Relaxed structures: AlP0.0625Sb0.9375/GaAs0.25Sb0.75 on GaSb(001)

Each layer is strained to the substrate's lattice, and an alloy is one quasirandom cell.

A superlattice of the two layers (Al24As6Ga24P2Sb40), relaxed in r2SCAN:
96
Lattice="8.6394 0 0 0 8.6394 0 0 0 36.0538" pbc="T T T"
Al 0.048 4.214 0.658
Al 0.158 0.086 0.838
Al 4.282 4.334 0.75
Al 4.15 8.637 0.935
Sb 6.508 4.31 2.21
P 2.13 0.017 2.292
Sb 6.498 0.011 2.256
Sb 2.136 4.314 2.29
Al 2.155 2.011 3.693
Al 2.13 6.638 3.671
Al 6.48 2.165 3.791
Al 6.506 6.476 3.768
Sb 0.023 2.142 5.299
Sb 4.293 2.141 5.29
Sb 0.024 6.501 5.305
Sb 4.295 6.5 5.252
Al 0.02 4.32 6.839
Al 4.298 4.329 6.818
Al 4.323 8.631 6.847
Al 8.636 0.004 6.868
Sb 2.164 4.322 8.398
Sb 6.475 4.322 8.401
Sb 2.164 8.638 8.401
Sb 6.474 8.638 8.404
Al 2.162 2.164 9.944
Al 2.16 6.476 9.945
Al 6.477 2.14 9.972
Al 6.479 6.5 9.974
Sb 0.019 2.136 11.518
Sb 4.301 2.136 11.516
Sb 0.019 6.504 11.514
Sb 4.3 6.504 11.514
Al 4.324 4.32 13.02
Al 8.635 4.323 13.026
Al 0.152 8.636 13.121
Al 4.168 8.638 13.115
Sb 2.164 4.323 14.548
P 2.164 8.636 14.505
Sb 6.475 8.636 14.514
Sb 6.475 4.325 14.593
Al 2.161 1.992 15.906
Al 2.173 6.647 15.922
Al 6.477 2.119 16.093
Al 6.465 6.523 16.11
Sb 0.059 2.101 17.542
Sb 0.059 6.538 17.538
Sb 4.258 2.103 17.551
Sb 4.258 6.536 17.596
Ga 0.053 4.324 18.987
Ga 4.268 4.298 19.037
Ga 4.21 0.024 19.193
Ga 0.104 8.634 19.152
Sb 6.504 4.304 20.498
As 2.134 0.015 20.611
Sb 6.498 0.01 20.585
Sb 2.136 4.313 20.588
Ga 6.485 6.46 22.042
Ga 2.147 6.576 22.005
Ga 2.068 2.075 22.053
Ga 6.586 2.171 22.093
As 0.012 2.147 23.507
Sb 4.319 2.148 23.499
Sb 4.31 6.489 23.547
Sb 0.004 6.486 23.556
Ga 8.636 0.12 24.974
Ga 0.012 4.194 24.963
Ga 4.308 4.289 25.034
Ga 4.325 0.028 25.052
Sb 2.145 0.05 26.539
Sb 6.496 0.052 26.538
Sb 2.145 4.263 26.535
Sb 6.493 4.27 26.539
Ga 2.142 6.47 27.971
Ga 6.498 6.495 27.989
Ga 2.16 2.163 28.149
Ga 6.475 2.144 28.158
As 0.009 2.151 29.493
As 4.306 2.151 29.5
Sb 0.011 6.485 29.505
Sb 4.31 6.485 29.5
Ga 0.087 0.108 30.934
Ga 4.332 4.196 30.917
Ga 8.626 4.208 30.892
Ga 4.226 0.121 30.958
As 2.139 0.071 32.363
Sb 6.495 0.059 32.387
Sb 2.143 4.277 32.388
Sb 6.498 4.26 32.472
Ga 2.149 6.598 33.72
Ga 2.079 2.07 33.88
Ga 6.484 6.525 33.875
Ga 6.591 2.105 34.04
Sb 0.055 6.526 35.337
Sb 4.261 6.544 35.33
As 0.071 2.096 35.394
Sb 4.278 2.105 35.391
